Relaxed crystal structures

PtSbSe (P213), relaxed in r2SCAN+rVV10:
{"group": "P2_13", "cell": {"a": 6.361}, "sites": [["Pt", "4a", -0.0008, -0.0008, -0.0008], ["Sb", "4a", 0.6242, 0.6242, 0.6242], ["Se", "4a", 0.3815, 0.3815, 0.3815]]}
